Relaxed surfaces of Fe9V7Sb8 (F-43m)

Miller indices refer to the conventional cell with roughly a = 11.8 Å. A slab's termination, or an adsorbate's site, needn't be the most stable one. Unless it was free, the lattice is the bulk crystal's, which may come from another functional.

A (110) slab (27 Fe, 24 Sb and 21 V atoms, net moment 18.8 μB), relaxed in r2SCAN with the first 24 atoms held:
72
Lattice="8.3408 0 0 0 11.7957 0 0 0 25.0147" pbc="T T F"
Sb 2.072 0 11.465
Sb 6.269 0 11.465
V 2.084 2.949 11.48
V 6.257 2.949 11.48
Fe 0 4.424 11.478
Fe 4.17 4.403 11.45
Sb 2.099 5.898 11.493
Sb 6.242 5.898 11.493
V 2.087 8.847 11.478
V 6.254 8.847 11.478
Fe 0 10.301 11.508
Fe 4.17 10.322 11.48
V 0 0.002 13.564
V 4.17 0 13.564
Fe 2.086 1.474 13.564
Fe 6.255 1.474 13.564
Sb 0 2.949 13.564
Sb 4.17 2.968 13.564
V 0 5.896 13.564
Fe 4.17 5.898 13.564
Fe 2.056 7.393 13.564
Fe 6.284 7.393 13.564
Sb 0 8.847 13.564
Sb 4.17 8.827 13.564
Sb 2.133 0.122 7.063
Sb 6.208 0.122 7.063
Sb 2.087 6.031 7.11
Sb 6.254 6.031 7.11
Fe 4.17 10.297 7.332
Fe 0 10.432 7.348
V 2.079 3.048 7.398
V 6.262 3.048 7.398
Fe 0 4.446 7.369
Fe 4.17 4.44 7.353
V 2.073 8.95 7.421
V 6.268 8.95 7.421
Fe 2.107 1.442 9.34
Fe 6.234 1.442 9.34
V 0 5.91 9.333
V 4.17 5.903 9.333
V 4.17 11.772 9.327
Fe 0 0.01 9.438
Sb 0 2.916 9.406
Sb 4.17 2.937 9.394
Fe 2.08 7.355 9.375
Fe 6.261 7.355 9.375
Sb 4.17 8.83 9.411
Sb 0 8.87 9.398
Sb 2.064 0.001 15.649
Sb 6.277 0.001 15.649
Sb 2.104 5.877 15.616
Sb 6.237 5.877 15.616
Fe 0 10.293 15.629
V 2.078 2.943 15.707
V 6.263 2.943 15.707
Fe 0 4.398 15.662
Fe 4.17 4.357 15.719
V 2.089 8.847 15.703
V 6.252 8.847 15.703
Fe 4.17 10.318 15.666
V 4.17 0.086 17.617
V 0 6.016 17.602
V 4.17 6.009 17.625
Fe 0 11.793 17.607
Fe 2.072 1.506 17.723
Fe 6.269 1.506 17.723
Fe 2.091 7.395 17.675
Fe 6.249 7.395 17.675
Sb 0 3.104 17.934
Sb 0 8.981 17.913
Sb 4.17 8.981 17.932
Sb 4.17 3.055 17.987

A (111) slab (18 Fe, 16 Sb and 14 V atoms, net moment 11.9 μB), relaxed in r2SCAN with the first 24 atoms held:
48
Lattice="8.3408 0 0 -4.1704 7.2233 0 0 0 26.4901" pbc="T T F"
Sb 0 0 10.696
Sb -2.072 3.62 10.707
Sb 2.072 3.62 10.707
Sb 0 7.208 10.707
Fe 0 2.375 11.536
Fe 4.17 2.408 11.546
Fe -2.114 6.036 11.536
Fe 2.114 6.036 11.536
V 2.087 1.205 12.4
V 6.254 1.205 12.4
Fe 0 4.816 12.399
V 4.17 4.814 12.4
Sb 0 2.424 14.09
Sb 4.17 2.408 14.101
Sb -2.072 6.012 14.09
Sb 2.072 6.012 14.09
Fe 2.084 1.203 14.953
Fe 6.256 1.203 14.953
Fe 0 4.816 14.988
Fe 4.17 4.817 14.953
V 0 0 15.804
V 4.17 0.002 15.803
V 2.087 3.611 15.803
V 6.254 3.611 15.803
Sb 2.09 1.207 7.291
Sb 6.25 1.207 7.291
Sb 0 4.816 7.251
Sb 4.17 4.81 7.291
Fe 0 0 8.173
Fe -2.078 3.616 8.175
Fe 2.078 3.616 8.175
Fe 0 7.215 8.175
V 0 2.415 8.978
V 4.17 2.408 8.978
V -2.079 6.016 8.978
V 2.079 6.016 8.978
Sb 2.094 1.209 17.522
Sb 6.247 1.209 17.522
Sb 0 4.816 17.529
Sb 4.17 4.806 17.522
Fe 0 0 18.338
Fe -2.061 3.626 18.366
Fe 2.061 3.626 18.366
Fe 0 7.195 18.366
Fe 4.17 2.408 18.826
V 0 2.4 19.099
V -2.092 6.023 19.099
V 2.092 6.023 19.099

A (100) slab (18 Fe, 16 Sb and 14 V atoms, net moment 12.7 μB), relaxed in r2SCAN with the first 20 atoms held:
48
Lattice="8.3408 0 0 0 8.3408 0 0 0 26.3765" pbc="T T F"
Fe 0 0 11.704
V 4.17 0 11.706
Sb 2.072 2.072 11.704
Sb 6.269 2.072 11.704
V 0 4.17 11.702
V 4.17 4.17 11.704
Sb 2.072 6.269 11.704
Sb 6.269 6.269 11.704
Fe 0 2.114 13.199
Fe 4.17 2.086 13.178
Fe 0 6.227 13.199
Fe 4.17 6.255 13.178
Sb 0 0 14.634
Sb 4.17 0 14.653
V 2.087 2.084 14.653
V 6.254 2.084 14.653
Sb 0 4.17 14.653
Sb 4.17 4.17 14.672
V 2.087 6.257 14.653
V 6.254 6.257 14.653
Fe 4.17 2.094 7.491
Fe 0 6.265 7.48
Sb 0 0.204 8.627
Sb 0 3.986 8.638
Sb 4.17 4.372 8.642
Sb 4.17 8.138 8.599
V 2.19 2.097 8.798
V 6.151 2.097 8.798
V 1.966 6.254 8.804
V 6.374 6.254 8.804
Fe 2.109 0.003 10.183
Fe 6.231 0.003 10.183
Fe 2.085 4.171 10.215
Fe 6.256 4.171 10.215
Fe 2.075 4.179 16.149
Fe 6.265 4.179 16.149
Fe 2.089 8.335 16.129
Fe 6.252 8.335 16.129
Fe 4.17 4.368 17.404
V 0 0.104 17.535
V 0 4.051 17.55
V 4.17 8.224 17.54
Sb 2.298 2.09 17.702
Sb 6.043 2.09 17.702
Sb 1.894 6.265 17.737
Sb 6.447 6.265 17.737
Fe 0 2.054 18.825
Fe 4.17 6.346 18.918

A (331) slab (36 Fe, 32 Sb and 28 V atoms, net moment 24.4 μB), relaxed in r2SCAN with the first 36 atoms held:
96
Lattice="8.3408 0 0 4.1704 18.1783 0 0 0 26.0667" pbc="T T F"
Sb 2.072 0.475 11.33
Sb 6.269 0.475 11.33
Sb 4.17 9.549 11.348
Sb 8.341 9.568 11.344
Fe 2.056 8.152 11.677
Fe 6.284 8.152 11.677
Fe 4.17 17.208 11.714
Fe 8.341 17.222 11.683
Fe 4.17 6.697 12.02
V 8.341 6.695 12.021
V 6.257 15.786 12.019
V 10.425 15.786 12.019
Sb 4.17 3.846 12.692
Sb 8.341 3.827 12.697
Sb 6.269 12.919 12.71
Sb 10.412 12.919 12.71
Fe 2.086 2.391 13.035
Fe 6.255 2.391 13.035
Fe 4.17 11.481 13.034
Fe 8.341 11.455 13.012
V 4.17 0.957 13.373
V 8.341 0.959 13.373
V 6.254 10.046 13.374
V 10.427 10.046 13.374
Sb 2.099 7.173 14.036
Sb 6.242 7.173 14.036
Sb 4.17 16.265 14.05
Sb 8.341 16.246 14.054
Fe 4.17 5.727 14.421
Fe 8.341 5.741 14.389
Fe 6.227 14.849 14.383
Fe 10.455 14.849 14.383
V 2.084 4.305 14.725
V 6.257 4.305 14.725
V 4.17 13.393 14.727
Fe 8.341 13.395 14.726
Sb 4.17 8.552 7.182
Sb 8.341 8.555 7.201
Fe 2.087 7.095 7.694
Fe 6.254 7.095 7.694
V 4.17 5.771 8.088
V 8.341 5.792 8.117
Sb 4.17 2.888 8.347
Sb 8.341 2.931 8.423
Sb 6.255 11.963 8.616
Sb 10.426 11.963 8.616
Fe 2.087 1.454 8.979
Fe 6.254 1.454 8.979
Fe 4.17 10.478 8.964
Fe 8.341 10.485 8.969
V 2.092 9.052 9.257
V 6.249 9.052 9.257
Fe 8.341 0.029 9.428
V 4.17 0.083 9.409
Sb 8.341 15.403 9.848
Sb 4.17 15.418 9.863
Sb 2.106 6.179 10.066
Sb 6.235 6.179 10.066
Fe 4.17 4.671 10.284
Fe 8.341 4.733 10.331
Fe 6.256 13.911 10.333
Fe 10.426 13.911 10.333
V 2.076 3.314 10.616
V 6.264 3.314 10.616
V 4.17 12.475 10.599
V 8.341 12.486 10.607
Sb 2.107 1.399 15.432
Sb 6.234 1.399 15.432
Sb 4.17 10.521 15.371
Sb 8.341 10.579 15.389
Fe 6.264 9.107 15.732
Fe 10.417 9.107 15.732
Fe 4.17 18.133 15.74
Fe 8.341 18.124 15.804
V 6.253 16.735 16.012
V 10.428 16.735 16.012
V 4.17 7.729 16.115
V 8.341 7.75 16.114
Sb 4.17 4.858 16.821
Sb 8.341 4.856 16.812
Fe 8.341 2.157 16.884
Sb 6.207 14.046 16.922
Sb 10.474 14.046 16.922
Fe 4.17 12.436 17.029
Fe 2.12 3.416 17.059
Fe 6.221 3.416 17.059
Fe 8.341 12.552 17.069
V 4.17 1.989 17.319
V 6.258 11.136 17.257
V 10.424 11.136 17.257
Sb 2.09 8.471 18.279
Sb 6.251 8.471 18.279
Fe 4.17 6.877 18.374
Fe 8.341 6.88 18.366
V 2.081 5.577 18.599
V 6.26 5.577 18.599
